Relaxed structures: MgY3C

One point defect at a time was put into MgY3C: C vacancy; Mg vacancy. The perfect cell has 40 atoms. Its lattice was held, and the atoms relaxed.

MgY3C (Pm-3m), relaxed in LDA (our DFT code):
{"group": "Pm-3m", "cell": {"a": 4.879}, "sites": [["C", "1b", 0.5, 0.5, 0.5], ["Mg", "1a", 0, 0, 0], ["Y", "3c", 0, 0.5, 0.5]]}

MgY3C (Pm-3m), relaxed in r2SCAN+SOC (our DFT code):
{"group": "Pm-3m", "cell": {"a": 4.993}, "sites": [["C", "1b", 0.5, 0.5, 0.5], ["Mg", "1a", 0, 0, 0], ["Y", "3c", 0, 0.5, 0.5]]}

A neutral C vacancy in MgY3C (Pm-3m), 40-atom cell, relaxed in r2SCAN (our DFT code):
{"group": "Pm-3m", "cell": {"a": 9.987}, "sites": [["C", "1b", 0.5, 0.5, 0.5], ["C", "3c", 0, 0.5, 0.5], ["C", "3d", 0, 0, 0.5], ["Mg", "8g", 0.2485, 0.2485, 0.2485], ["Y", "6e", 0, 0, 0.2601], ["Y", "6f", 0.2499, 0.5, 0.5], ["Y", "12h", 0, 0.2516, 0.5]]}

A neutral C vacancy in MgY3C (Pm-3m), 40-atom cell, relaxed in PBEsol (Quantum ESPRESSO):
{"group": "Pm-3m", "cell": {"a": 9.857}, "sites": [["C", "1b", 0.5, 0.5, 0.5], ["C", "3c", 0, 0.5, 0.5], ["C", "3d", 0, 0, 0.5], ["Mg", "8g", 0.2489, 0.2489, 0.2489], ["Y", "6e", 0, 0, 0.2588], ["Y", "6f", 0.2498, 0.5, 0.5], ["Y", "12h", 0, 0.2512, 0.5]]}

A neutral C vacancy in MgY3C (Pm-3m), 40-atom cell, relaxed in LDA (our DFT code):
{"group": "Pm-3m", "cell": {"a": 9.758}, "sites": [["C", "1b", 0.5, 0.5, 0.5], ["C", "3c", 0, 0.5, 0.5], ["C", "3d", 0, 0, 0.5], ["Mg", "8g", 0.2488, 0.2488, 0.2488], ["Y", "6e", 0, 0, 0.2581], ["Y", "6f", 0.2498, 0.5, 0.5], ["Y", "12h", 0, 0.2511, 0.5]]}

A neutral C vacancy in MgY3C (Pm-3m), 40-atom cell, relaxed in r2SCAN+SOC (our DFT code):
{"group": "Pm-3m", "cell": {"a": 9.986}, "sites": [["C", "1b", 0.5, 0.5, 0.5], ["C", "3c", 0, 0.5, 0.5], ["C", "3d", 0, 0, 0.5], ["Mg", "8g", 0.2485, 0.2485, 0.2485], ["Y", "6e", 0, 0, 0.26], ["Y", "6f", 0.2499, 0.5, 0.5], ["Y", "12h", 0, 0.2516, 0.5]]}

A neutral Mg vacancy in MgY3C (Pm-3m), 40-atom cell, relaxed in r2SCAN (our DFT code):
{"group": "Pm-3m", "cell": {"a": 9.987}, "sites": [["C", "8g", 0.2478, 0.2478, 0.2478], ["Mg", "1b", 0.5, 0.5, 0.5], ["Mg", "3c", 0, 0.5, 0.5], ["Mg", "3d", 0, 0, 0.5], ["Y", "12i", 0, 0.2538, 0.2538], ["Y", "12j", 0.2504, 0.2504, 0.5]]}

A neutral Mg vacancy in MgY3C (Pm-3m), 40-atom cell, relaxed in PBEsol (Quantum ESPRESSO):
{"group": "Pm-3m", "cell": {"a": 9.857}, "sites": [["C", "8g", 0.2481, 0.2481, 0.2481], ["Mg", "1b", 0.5, 0.5, 0.5], ["Mg", "3c", 0, 0.5, 0.5], ["Mg", "3d", 0, 0, 0.5], ["Y", "12i", 0, 0.2532, 0.2532], ["Y", "12j", 0.2505, 0.2505, 0.5]]}

A neutral Mg vacancy in MgY3C (Pm-3m), 40-atom cell, relaxed in LDA (our DFT code):
{"group": "Pm-3m", "cell": {"a": 9.758}, "sites": [["C", "8g", 0.2482, 0.2482, 0.2482], ["Mg", "1b", 0.5, 0.5, 0.5], ["Mg", "3c", 0, 0.5, 0.5], ["Mg", "3d", 0, 0, 0.5], ["Y", "12i", 0, 0.2531, 0.2531], ["Y", "12j", 0.2504, 0.2504, 0.5]]}

A neutral Mg vacancy in MgY3C (Pm-3m), 40-atom cell, relaxed in r2SCAN+SOC (our DFT code):
{"group": "Pm-3m", "cell": {"a": 9.986}, "sites": [["C", "8g", 0.2478, 0.2478, 0.2478], ["Mg", "1b", 0.5, 0.5, 0.5], ["Mg", "3c", 0, 0.5, 0.5], ["Mg", "3d", 0, 0, 0.5], ["Y", "12i", 0, 0.2538, 0.2538], ["Y", "12j", 0.2504, 0.2504, 0.5]]}
